Relaxed structures: Hf6CuAg5

In Hf6CuAg5, every Cu atom was replaced by Zn, Cd or Au. Each began in the structure of Hf6CuAg5, and the atoms and the lattice relaxed within its symmetry.

Hf6CuAg5 (Cmm2), relaxed in N12 (VASP):
{"group": "Cmm2", "cell": {"a": 4.752, "b": 14.246, "c": 6.592}, "sites": [["Ag", "2a", 0, 0, 0.6051], ["Ag", "4e", 0, 0.169, 0.3876], ["Ag", "4e", 0, 0.3383, 0.6107], ["Cu", "2b", 0, 0.5, 0.3813], ["Hf", "2a", 0, 0, 0.1457], ["Hf", "2b", 0, 0.5, 0.8601], ["Hf", "4e", 0, 0.1675, 0.8616], ["Hf", "4e", 0, 0.3362, 0.1439]]}

Hf6CuAg5 (Cmm2), relaxed in r2SCAN+rVV10 (our DFT code):
{"group": "Cmm2", "cell": {"a": 4.789, "b": 14.357, "c": 6.511}, "sites": [["Ag", "2a", 0, 0, 0.6063], ["Ag", "4e", 0, 0.1687, 0.3877], ["Ag", "4e", 0, 0.3383, 0.6107], ["Cu", "2b", 0, 0.5, 0.38], ["Hf", "2a", 0, 0, 0.1482], ["Hf", "2b", 0, 0.5, 0.8569], ["Hf", "4e", 0, 0.1676, 0.8594], ["Hf", "4e", 0, 0.3366, 0.1465]]}

Hf6CuAg5 (Cmm2), relaxed in HSE06 (our DFT code):
{"group": "Cmm2", "cell": {"a": 4.829, "b": 14.483, "c": 6.593}, "sites": [["Ag", "2a", 0, 0, 0.6059], ["Ag", "4e", 0, 0.1686, 0.388], ["Ag", "4e", 0, 0.3379, 0.6106], ["Cu", "2b", 0, 0.5, 0.382], ["Hf", "2a", 0, 0, 0.1467], ["Hf", "2b", 0, 0.5, 0.858], ["Hf", "4e", 0, 0.1675, 0.8599], ["Hf", "4e", 0, 0.3362, 0.1452]]}

Hf6ZnAg5 (Cmm2), relaxed in PBEsol (our DFT code):
{"group": "Cmm2", "cell": {"a": 4.78, "b": 14.346, "c": 6.53}, "sites": [["Ag", "2b", 0, 0.5, 0.3916], ["Ag", "4e", 0, 0.163, 0.3894], ["Ag", "4e", 0, 0.332, 0.6143], ["Hf", "2a", 0, 0, 0.1388], ["Hf", "2b", 0, 0.5, 0.8557], ["Hf", "4e", 0, 0.1662, 0.8571], ["Hf", "4e", 0, 0.3327, 0.1426], ["Zn", "2a", 0, 0, 0.6072]]}

Hf6ZnAg5 (Cmm2), relaxed in N12 (VASP):
{"group": "Cmm2", "cell": {"a": 4.759, "b": 14.285, "c": 6.645}, "sites": [["Ag", "2a", 0, 0, 0.6075], ["Ag", "4e", 0, 0.1679, 0.3855], ["Ag", "4e", 0, 0.3366, 0.6104], ["Hf", "2a", 0, 0, 0.1416], ["Hf", "2b", 0, 0.5, 0.8627], ["Hf", "4e", 0, 0.1672, 0.8599], ["Hf", "4e", 0, 0.3339, 0.1406], ["Zn", "2b", 0, 0.5, 0.3953]]}

Hf6ZnAg5 (Cmm2), relaxed in r2SCAN+rVV10 (our DFT code):
{"group": "Cmm2", "cell": {"a": 4.793, "b": 14.385, "c": 6.569}, "sites": [["Ag", "2a", 0, 0, 0.6081], ["Ag", "4e", 0, 0.1678, 0.3863], ["Ag", "4e", 0, 0.337, 0.6101], ["Hf", "2a", 0, 0, 0.1443], ["Hf", "2b", 0, 0.5, 0.8609], ["Hf", "4e", 0, 0.1674, 0.8574], ["Hf", "4e", 0, 0.3337, 0.1432], ["Zn", "2b", 0, 0.5, 0.3927]]}

Hf6ZnAg5 (Cmm2), relaxed in HSE06 (our DFT code):
{"group": "Cmm2", "cell": {"a": 4.824, "b": 14.478, "c": 6.683}, "sites": [["Ag", "2a", 0, 0, 0.6079], ["Ag", "4e", 0, 0.1675, 0.3864], ["Ag", "4e", 0, 0.3366, 0.6097], ["Hf", "2a", 0, 0, 0.1424], ["Hf", "2b", 0, 0.5, 0.8625], ["Hf", "4e", 0, 0.1673, 0.8584], ["Hf", "4e", 0, 0.3334, 0.1416], ["Zn", "2b", 0, 0.5, 0.3948]]}

Hf6CdAg5 (Cmm2), relaxed in r2SCAN (our DFT code):
{"group": "Cmm2", "cell": {"a": 4.837, "b": 14.522, "c": 6.694}, "sites": [["Ag", "2a", 0, 0, 0.6177], ["Ag", "4e", 0, 0.1656, 0.3839], ["Ag", "4e", 0, 0.3319, 0.6139], ["Cd", "2b", 0, 0.5, 0.3953], ["Hf", "2a", 0, 0, 0.1367], ["Hf", "2b", 0, 0.5, 0.864], ["Hf", "4e", 0, 0.1666, 0.857], ["Hf", "4e", 0, 0.3308, 0.1383]]}

Hf6CdAg5 (Cmm2), relaxed in PBEsol (our DFT code):
{"group": "Cmm2", "cell": {"a": 4.809, "b": 14.44, "c": 6.598}, "sites": [["Ag", "2b", 0, 0.5, 0.3823], ["Ag", "4e", 0, 0.168, 0.3859], ["Ag", "4e", 0, 0.3343, 0.616], ["Cd", "2a", 0, 0, 0.6055], ["Hf", "2a", 0, 0, 0.1362], ["Hf", "2b", 0, 0.5, 0.8627], ["Hf", "4e", 0, 0.1692, 0.8613], ["Hf", "4e", 0, 0.3334, 0.1435]]}

Hf6CdAg5 (Cmm2), relaxed in N12 (VASP):
{"group": "Cmm2", "cell": {"a": 4.782, "b": 14.356, "c": 6.742}, "sites": [["Ag", "2a", 0, 0, 0.6181], ["Ag", "4e", 0, 0.1654, 0.384], ["Ag", "4e", 0, 0.3315, 0.6139], ["Cd", "2b", 0, 0.5, 0.3961], ["Hf", "2a", 0, 0, 0.1344], ["Hf", "2b", 0, 0.5, 0.8652], ["Hf", "4e", 0, 0.1665, 0.8593], ["Hf", "4e", 0, 0.3311, 0.1359]]}

Hf6CdAg5 (Cmm2), relaxed in r2SCAN+rVV10 (our DFT code):
{"group": "Cmm2", "cell": {"a": 4.82, "b": 14.471, "c": 6.648}, "sites": [["Ag", "2b", 0, 0.5, 0.3827], ["Ag", "4e", 0, 0.168, 0.3864], ["Ag", "4e", 0, 0.3344, 0.6156], ["Cd", "2a", 0, 0, 0.6049], ["Hf", "2a", 0, 0, 0.1363], ["Hf", "2b", 0, 0.5, 0.8627], ["Hf", "4e", 0, 0.1692, 0.8612], ["Hf", "4e", 0, 0.3334, 0.1435]]}

Hf6CdAg5 (Cmm2), relaxed in HSE06 (our DFT code):
{"group": "Cmm2", "cell": {"a": 4.849, "b": 14.551, "c": 6.769}, "sites": [["Ag", "2a", 0, 0, 0.617], ["Ag", "4e", 0, 0.1654, 0.3845], ["Ag", "4e", 0, 0.3319, 0.6132], ["Cd", "2b", 0, 0.5, 0.3964], ["Hf", "2a", 0, 0, 0.1358], ["Hf", "2b", 0, 0.5, 0.8646], ["Hf", "4e", 0, 0.1666, 0.858], ["Hf", "4e", 0, 0.3309, 0.1374]]}

Hf6Ag5Au (Cmm2), relaxed in PBEsol (our DFT code):
{"group": "Cmm2", "cell": {"a": 4.819, "b": 14.454, "c": 6.485}, "sites": [["Ag", "2a", 0, 0, 0.6152], ["Ag", "4e", 0, 0.1677, 0.386], ["Ag", "4e", 0, 0.3331, 0.6162], ["Au", "2b", 0, 0.5, 0.3761], ["Hf", "2a", 0, 0, 0.1435], ["Hf", "2b", 0, 0.5, 0.854], ["Hf", "4e", 0, 0.167, 0.8598], ["Hf", "4e", 0, 0.3343, 0.1436]]}

Hf6Ag5Au (Cmm2), relaxed in N12 (VASP):
{"group": "Cmm2", "cell": {"a": 4.802, "b": 14.401, "c": 6.574}, "sites": [["Ag", "2a", 0, 0, 0.6145], ["Ag", "4e", 0, 0.1676, 0.387], ["Ag", "4e", 0, 0.3336, 0.6154], ["Au", "2b", 0, 0.5, 0.3741], ["Hf", "2a", 0, 0, 0.1416], ["Hf", "2b", 0, 0.5, 0.8571], ["Hf", "4e", 0, 0.1673, 0.8619], ["Hf", "4e", 0, 0.3342, 0.1419]]}

Hf6Ag5Au (Cmm2), relaxed in r2SCAN+rVV10 (our DFT code):
{"group": "Cmm2", "cell": {"a": 4.834, "b": 14.502, "c": 6.519}, "sites": [["Ag", "2a", 0, 0, 0.6148], ["Ag", "4e", 0, 0.1678, 0.3865], ["Ag", "4e", 0, 0.333, 0.6158], ["Au", "2b", 0, 0.5, 0.3763], ["Hf", "2a", 0, 0, 0.1435], ["Hf", "2b", 0, 0.5, 0.8534], ["Hf", "4e", 0, 0.167, 0.8599], ["Hf", "4e", 0, 0.3344, 0.1438]]}

Hf6Ag5Au (Cmm2), relaxed in HSE06 (our DFT code):
{"group": "Cmm2", "cell": {"a": 4.869, "b": 14.609, "c": 6.598}, "sites": [["Ag", "2a", 0, 0, 0.6139], ["Ag", "4e", 0, 0.1677, 0.3869], ["Ag", "4e", 0, 0.3333, 0.6151], ["Au", "2b", 0, 0.5, 0.3765], ["Hf", "2a", 0, 0, 0.1431], ["Hf", "2b", 0, 0.5, 0.8543], ["Hf", "4e", 0, 0.1671, 0.8608], ["Hf", "4e", 0, 0.3347, 0.1434]]}
